Relaxed structures: R-3m CuInO2(11-20) on Pm-3m SrTiO3(110)

2 cells of CuInO2(11-20) on 3 of SrTiO3(110), with [2-201] along [1-11]; the film is strained by +2.4% and −4.6% in the plane and +2.1% along its normal. The learned potential PET-MAD placed the film on the substrate, for up to three pairs of terminations. DFT then relaxed up to 6 Å on each side of the interface, with the rest of the substrate held and the rest of the film rigid, and the same atoms of each slab alone.

The interface (28 Cu, 28 In, 119 O, 21 Sr and 21 Ti atoms), relaxed in r2SCAN+rVV10:
217
Lattice="3.902 5.5182 0 -7.804 5.5182 0 0 0 56" pbc="T T F"
O -5.85 4.438 6.954
O -1.948 4.438 6.954
O 1.954 4.438 6.954
O 0.002 2.602 7.859
O -3.9 8.12 7.859
O 0.002 8.12 7.859
Sr 0.002 0.075 8.036
Ti -1.95 3.034 7.982
Ti 1.952 3.034 7.982
Sr -3.901 5.593 8.036
Sr 0.001 5.593 8.036
Ti -1.95 8.552 7.982
O -5.852 6.721 9.273
O -1.95 6.721 9.273
O 1.952 6.721 9.273
O -1.952 3.964 9.533
O 1.951 3.964 9.533
O -1.952 9.482 9.533
Sr -3.901 2.793 10.806
Sr 0.001 2.793 10.806
O -3.902 5.501 10.768
O 0 5.502 10.768
Ti -5.851 5.583 10.76
Ti -1.949 5.583 10.76
Ti 1.953 5.583 10.76
Sr -3.901 8.312 10.806
O -3.902 11.02 10.768
O -1.951 1.38 12.152
O -5.853 4.139 12.152
O -1.951 4.139 12.152
O 1.951 4.139 12.152
O -5.853 6.898 12.152
O -1.951 6.898 12.152
Sr 0 0 13.532
O -3.902 2.759 13.532
Ti -1.951 2.759 13.532
O 0 2.759 13.532
Ti 1.951 2.759 13.532
Sr -3.902 5.518 13.532
Sr 0 5.518 13.532
O -3.902 8.277 13.532
Ti -1.951 8.277 13.532
O -1.951 1.38 14.912
O -5.853 4.139 14.912
O -1.951 4.139 14.912
O 1.951 4.139 14.912
O -5.853 6.898 14.912
O -1.951 6.898 14.912
O 0 0 16.291
Sr -3.902 2.759 16.291
Sr 0 2.759 16.291
Ti -5.853 5.518 16.291
O -3.902 5.518 16.291
Ti -1.951 5.518 16.291
O 0 5.518 16.291
Ti 1.951 5.518 16.291
Sr -3.902 8.277 16.291
O -1.951 1.38 17.671
O -5.853 4.139 17.671
O -1.951 4.139 17.671
O 1.951 4.139 17.671
O -5.853 6.898 17.671
O -1.951 6.898 17.671
Sr 0 0 19.05
O -3.902 2.759 19.05
Ti -1.951 2.759 19.05
O 0 2.759 19.05
Ti 1.951 2.759 19.05
Sr -3.902 5.518 19.05
Sr 0 5.518 19.05
O -3.902 8.277 19.05
Ti -1.951 8.277 19.05
O -1.954 4.178 20.345
O -5.833 4.176 20.364
O 1.952 4.157 20.385
O -1.953 1.42 20.493
O -5.837 6.947 20.519
O -1.952 6.929 20.506
Sr -3.918 8.295 21.708
Sr -0.011 8.274 21.724
O -3.895 11.002 21.701
Sr -0.012 2.75 21.791
Ti -5.899 5.547 21.838
O -3.911 5.504 21.831
Ti -2.008 5.478 21.848
O 0.038 5.482 21.815
Ti 1.95 5.541 21.796
O -1.931 3.873 22.952
O -1.969 9.429 22.985
O 1.998 3.995 23.085
O 2.041 6.684 23.343
O -1.889 6.546 23.397
O -5.966 6.599 23.423
O -3.888 7.91 24.318
O -0.017 8.124 24.424
Ti -2.037 8.275 24.351
Ti -2.068 2.774 24.516
Ti 1.986 2.84 24.474
Sr 0.012 5.422 24.477
O 0.096 2.772 24.598
Sr -4.016 5.443 24.797
Sr -0.091 0.208 24.905
O -1.987 4.388 25.498
O -2.11 9.351 25.79
O 2.381 3.886 25.898
O -1.859 1.785 26.252
O -3.88 6.765 27.141
Cu 0.711 6.554 27.236
In -3.691 8.925 27.201
In -1.339 3.665 27.314
O -7.328 5.624 27.323
Cu -5.622 6.263 27.439
O -0.764 5.664 27.715
Cu -4.561 3.492 28.802
O -2.858 4.069 28.759
In -2.542 6.245 28.792
O -0.466 2.657 28.914
In 3.112 6.055 28.897
O -2.348 8.396 28.861
O -4.926 9.432 28.927
Cu 1.258 3.165 28.983
In -1.752 3.383 30.544
Cu -5.599 6.158 30.461
O -3.896 6.73 30.472
O 1.895 6.728 30.538
O -7.29 5.542 30.562
O -1.456 5.522 30.599
Cu 0.226 6.109 30.62
In -3.63 8.889 30.55
In -0.761 0.6 32.217
O -0.497 2.761 32.217
Cu -4.662 3.357 32.216
Cu 1.191 3.357 32.216
O -2.976 3.954 32.215
In -2.712 6.118 32.217
O -2.448 8.279 32.217
O -4.927 9.472 32.215
In -1.737 3.359 33.901
O -7.325 5.52 33.902
O -1.472 5.52 33.902
Cu -5.638 6.116 33.901
Cu 0.215 6.116 33.901
O -3.951 6.713 33.9
O 1.902 6.713 33.9
In -3.688 8.877 33.901
In -0.761 0.6 35.586
O -0.497 2.761 35.586
Cu -4.662 3.357 35.585
Cu 1.191 3.357 35.585
O -2.976 3.954 35.585
In -2.712 6.118 35.586
O -2.448 8.279 35.586
O -4.927 9.472 35.585
In -1.737 3.359 37.271
O -7.325 5.52 37.271
O -1.472 5.52 37.271
Cu -5.638 6.116 37.27
Cu 0.215 6.116 37.27
O -3.951 6.713 37.269
O 1.902 6.713 37.269
In -3.688 8.877 37.271
In -0.761 0.6 38.955
O -0.497 2.761 38.956
Cu -4.662 3.357 38.954
Cu 1.191 3.357 38.954
O -2.976 3.954 38.954
In -2.712 6.118 38.955
O -2.448 8.279 38.956
O -4.927 9.472 38.954
In -1.737 3.359 40.64
O -7.325 5.52 40.64
O -1.472 5.52 40.64
Cu -5.638 6.116 40.639
Cu 0.215 6.116 40.639
O -3.951 6.713 40.639
O 1.902 6.713 40.639
In -3.688 8.877 40.64
In -0.761 0.6 42.325
O -0.497 2.761 42.325
Cu -4.662 3.357 42.324
Cu 1.191 3.357 42.324
O -2.976 3.954 42.323
In -2.712 6.118 42.325
O -2.448 8.279 42.325
O -4.927 9.472 42.323
In -1.737 3.359 44.009
O -7.325 5.52 44.01
O -1.472 5.52 44.01
Cu -5.638 6.116 44.008
Cu 0.215 6.116 44.008
O -3.951 6.713 44.008
O 1.902 6.713 44.008
In -3.688 8.877 44.009
In -0.761 0.6 45.654
O -0.501 2.771 45.7
Cu -4.666 3.361 45.69
Cu 1.187 3.361 45.69
O -2.977 3.946 45.695
In -2.712 6.118 45.654
O -2.452 8.289 45.7
O -4.928 9.465 45.695
Cu -5.646 6.115 47.232
Cu 0.207 6.115 47.232
O -7.303 5.492 47.294
O -1.45 5.492 47.294
O -3.989 6.742 47.284
O 1.864 6.742 47.284
In -1.742 3.358 47.46
In -3.693 8.876 47.46
In -0.778 0.597 48.893
In -2.729 6.115 48.893
Cu -4.675 3.355 48.973
Cu 1.178 3.355 48.973
O -0.461 2.591 49.055
O -3.034 4.117 49.05
O 2.819 4.117 49.05
O -2.411 8.11 49.055

The strained slab of R-3m CuInO2(11-20) alone (28 Cu, 28 In and 56 O atoms), relaxed in r2SCAN+rVV10:
112
Lattice="3.902 5.5182 0 -7.804 5.5182 0 0 0 35.84" pbc="T T F"
O -7.291 5.333 6.975
O -1.438 5.333 6.975
O -4.02 6.863 6.979
O 1.832 6.863 6.979
Cu -5.655 6.098 7.058
Cu 0.197 6.098 7.058
In -1.753 3.339 7.156
In -3.703 8.857 7.156
In -0.776 0.58 8.583
In -2.727 6.099 8.583
O -0.48 2.715 8.738
O -3.021 3.965 8.741
O -2.431 8.233 8.738
O -4.972 9.483 8.741
Cu -4.677 3.34 8.792
Cu 1.176 3.339 8.791
O -7.34 5.51 10.329
O -1.487 5.51 10.329
Cu -5.652 6.1 10.329
Cu 0.201 6.1 10.329
O -3.963 6.69 10.329
O 1.89 6.69 10.329
In -1.748 3.341 10.387
In -3.699 8.859 10.387
In -0.774 0.582 12.025
O -0.51 2.743 12.025
Cu -4.675 3.339 12.024
Cu 1.178 3.339 12.024
O -2.989 3.936 12.024
In -2.725 6.1 12.025
O -2.461 8.261 12.025
O -4.94 9.454 12.024
In -1.75 3.341 13.71
O -7.338 5.502 13.71
O -1.485 5.502 13.71
Cu -5.651 6.098 13.709
Cu 0.202 6.098 13.709
O -3.964 6.695 13.708
O 1.889 6.695 13.708
In -3.701 8.859 13.71
In -0.774 0.582 15.394
O -0.51 2.743 15.395
Cu -4.675 3.339 15.394
Cu 1.178 3.339 15.394
O -2.989 3.936 15.393
In -2.725 6.1 15.394
O -2.461 8.261 15.395
O -4.94 9.454 15.393
In -1.75 3.341 17.079
O -7.338 5.502 17.079
O -1.485 5.502 17.079
Cu -5.651 6.098 17.078
Cu 0.202 6.098 17.078
O -3.964 6.695 17.078
O 1.889 6.695 17.078
In -3.701 8.859 17.079
In -0.774 0.582 18.764
O -0.51 2.743 18.764
Cu -4.675 3.339 18.763
Cu 1.178 3.339 18.763
O -2.989 3.936 18.762
In -2.725 6.1 18.764
O -2.461 8.261 18.764
O -4.94 9.454 18.762
In -1.75 3.341 20.448
O -7.338 5.502 20.449
O -1.485 5.502 20.449
Cu -5.651 6.098 20.447
Cu 0.202 6.098 20.447
O -3.964 6.695 20.447
O 1.889 6.695 20.447
In -3.701 8.859 20.448
In -0.774 0.582 22.133
O -0.51 2.743 22.133
Cu -4.675 3.339 22.132
Cu 1.178 3.339 22.132
O -2.989 3.936 22.132
In -2.725 6.1 22.133
O -2.461 8.261 22.133
O -4.94 9.454 22.132
In -1.75 3.341 23.817
O -7.338 5.502 23.818
O -1.485 5.502 23.818
Cu -5.651 6.098 23.817
Cu 0.202 6.098 23.817
O -3.964 6.695 23.816
O 1.889 6.695 23.816
In -3.701 8.859 23.817
In -0.774 0.582 25.462
O -0.514 2.753 25.508
Cu -4.679 3.343 25.499
Cu 1.174 3.343 25.499
O -2.99 3.928 25.504
In -2.725 6.1 25.462
O -2.465 8.271 25.508
O -4.941 9.447 25.504
Cu -5.659 6.097 27.041
Cu 0.194 6.097 27.041
O -7.316 5.474 27.102
O -1.463 5.474 27.102
O -4.002 6.724 27.092
O 1.851 6.724 27.092
In -1.755 3.34 27.268
In -3.706 8.858 27.268
In -0.791 0.579 28.701
In -2.742 6.097 28.701
Cu -4.687 3.337 28.781
Cu 1.166 3.337 28.781
O -0.473 2.573 28.863
O -3.047 4.099 28.858
O 2.806 4.099 28.858
O -2.424 8.092 28.863
